Relaxed structures: P63/mmc Sc2O2S(0001) on R-3m Bi2Se3(0001)

4 cells of Sc2O2S(0001) on 3 of Bi2Se3(0001), with [2-1-10] along [10-10]; the film is strained by +1.8% and +1.8% in the plane and −1.2% along its normal. The learned potential PET-MAD placed the film on the substrate, for up to three pairs of terminations. DFT then relaxed up to 6 Å on each side of the interface, with the rest of the substrate held and the rest of the film rigid, and the same atoms of each slab alone.

The interface (18 Bi, 24 O, 12 S, 24 Sc and 27 Se atoms), relaxed in r2SCAN+rVV10:
105
Lattice="0 7.1838 0 -6.2213 -3.5919 0 0 0 60.48" pbc="T T F"
Se -6.213 -3.585 7.177
Se -4.139 0.007 7.177
Se -2.066 3.599 7.177
Bi -4.141 -2.388 8.715
Bi -6.215 1.204 8.715
Bi -2.067 1.204 8.715
Se -6.216 -1.194 10.652
Se -2.069 -1.194 10.652
Se -4.143 2.398 10.652
Bi -4.148 0 12.571
Bi 0 0 12.571
Bi -2.074 3.592 12.571
Se -4.148 -2.395 14.13
Se -2.074 1.197 14.13
Se 0 4.789 14.13
Se -2.074 -1.197 16.876
Se -4.148 2.395 16.876
Se 0 2.395 16.876
Bi -4.148 0 18.435
Bi 0 0 18.435
Bi -2.074 3.592 18.435
Se -4.148 -2.395 20.371
Se -2.074 1.197 20.371
Se 0 4.789 20.371
Bi -2.074 -1.197 22.306
Bi -4.148 2.395 22.306
Bi 0 2.395 22.306
Se -4.148 0 23.865
Se 0 0 23.865
Se -2.074 3.592 23.865
Se -4.148 -2.395 26.611
Se -2.074 1.197 26.611
Se 0 4.789 26.611
Bi -2.074 -1.197 28.17
Bi -4.148 2.395 28.17
Bi 0 2.395 28.17
Se -4.115 -0.009 30.081
Se -0.01 0.033 30.082
Se -2.098 3.567 30.088
Bi -2.076 1.202 32.01
Bi -4.149 4.787 32.021
Bi -0.002 4.788 31.993
Se -6.216 -1.148 33.548
Se -4.19 2.385 33.558
Se -2.041 5.946 33.553
O -6.106 1.329 36.35
O -6.105 -2.303 36.382
O -3.027 -0.43 36.376
O -2.954 3.143 36.367
Sc -5.068 -0.457 36.907
Sc -1.956 1.337 36.93
Sc -5.069 3.122 36.898
Sc -1.952 4.925 36.891
S -4.027 -2.26 38.667
S -0.919 -0.47 38.67
S -4.033 1.338 38.671
S -0.914 3.132 38.67
Sc -5.065 3.129 40.449
Sc -1.955 4.925 40.449
Sc -5.065 -0.464 40.45
Sc -1.954 1.333 40.453
O -6.103 -2.259 40.947
O -2.991 -0.462 40.947
O -6.101 1.333 40.947
O -2.99 3.128 40.947
O -5.065 -0.463 42.555
O -1.954 1.333 42.555
O -5.065 3.129 42.555
O -1.954 4.925 42.555
Sc -6.101 -2.259 43.062
Sc -2.99 -0.463 43.062
Sc -6.101 1.333 43.062
Sc -2.99 3.129 43.062
S -4.027 -2.259 44.843
S -0.916 -0.463 44.843
S -4.027 1.332 44.843
S -0.916 3.128 44.843
Sc -6.102 -2.261 46.624
Sc -2.991 -0.465 46.624
Sc -6.102 1.331 46.624
Sc -2.991 3.127 46.624
O -5.065 -0.464 47.131
O -1.954 1.332 47.131
O -5.065 3.128 47.131
O -1.954 4.924 47.131
O -6.103 -2.26 48.741
O -2.992 -0.464 48.741
O -6.103 1.332 48.741
O -2.992 3.127 48.741
Sc -5.067 -0.465 49.241
Sc -1.956 1.331 49.241
Sc -5.067 3.126 49.241
Sc -1.956 4.922 49.241
S -4.032 -2.264 51.016
S -0.921 -0.468 51.016
S -4.032 1.328 51.016
S -0.921 3.124 51.016
Sc -5.07 -0.463 52.787
Sc -1.959 1.333 52.787
Sc -5.07 3.129 52.787
Sc -1.959 4.925 52.787
O -6.106 -2.26 53.339
O -2.995 -0.464 53.339
O -6.106 1.332 53.339
O -2.995 3.128 53.339

The strained slab of P63/mmc Sc2O2S(0001) alone (24 O, 12 S and 24 Sc atoms), relaxed in r2SCAN+rVV10:
60
Lattice="0 7.1838 0 -6.2213 -3.5919 0 0 0 30.24" pbc="T T F"
O -6.1 -2.257 6.625
O -2.993 -0.459 6.624
O -6.1 1.338 6.625
O -2.989 3.134 6.625
Sc -5.065 -0.455 7.176
Sc -1.956 1.342 7.177
Sc -5.068 3.138 7.176
Sc -1.957 4.932 7.176
S -4.026 -2.259 8.948
S -0.916 -0.463 8.949
S -4.025 1.332 8.947
S -0.916 3.129 8.947
Sc -5.062 -0.462 10.721
Sc -1.951 1.334 10.722
Sc -5.06 3.13 10.722
Sc -1.95 4.928 10.721
O -6.097 -2.256 11.222
O -2.986 -0.46 11.222
O -6.097 1.336 11.222
O -2.986 3.132 11.223
O -5.06 -0.461 12.832
O -1.949 1.335 12.832
O -5.06 3.131 12.832
O -1.949 4.927 12.832
Sc -6.096 -2.256 13.339
Sc -2.985 -0.46 13.339
Sc -6.096 1.335 13.339
Sc -2.985 3.131 13.339
S -4.022 -2.257 15.12
S -0.911 -0.461 15.12
S -4.022 1.335 15.12
S -0.911 3.131 15.12
Sc -6.097 -2.258 16.901
Sc -2.986 -0.462 16.901
Sc -6.097 1.334 16.901
Sc -2.986 3.13 16.901
O -5.06 -0.462 17.408
O -1.949 1.334 17.408
O -5.06 3.13 17.408
O -1.949 4.926 17.408
O -6.098 -2.258 19.018
O -2.987 -0.462 19.018
O -6.098 1.334 19.018
O -2.987 3.13 19.018
Sc -5.061 -0.463 19.518
Sc -1.951 1.333 19.518
Sc -5.061 3.129 19.518
Sc -1.951 4.925 19.518
S -4.026 -2.261 21.293
S -0.916 -0.465 21.293
S -4.026 1.331 21.293
S -0.916 3.127 21.293
Sc -5.065 -0.461 23.064
Sc -1.954 1.335 23.064
Sc -5.065 3.131 23.064
Sc -1.954 4.927 23.064
O -6.101 -2.257 23.616
O -2.99 -0.461 23.616
O -6.101 1.335 23.616
O -2.99 3.131 23.616
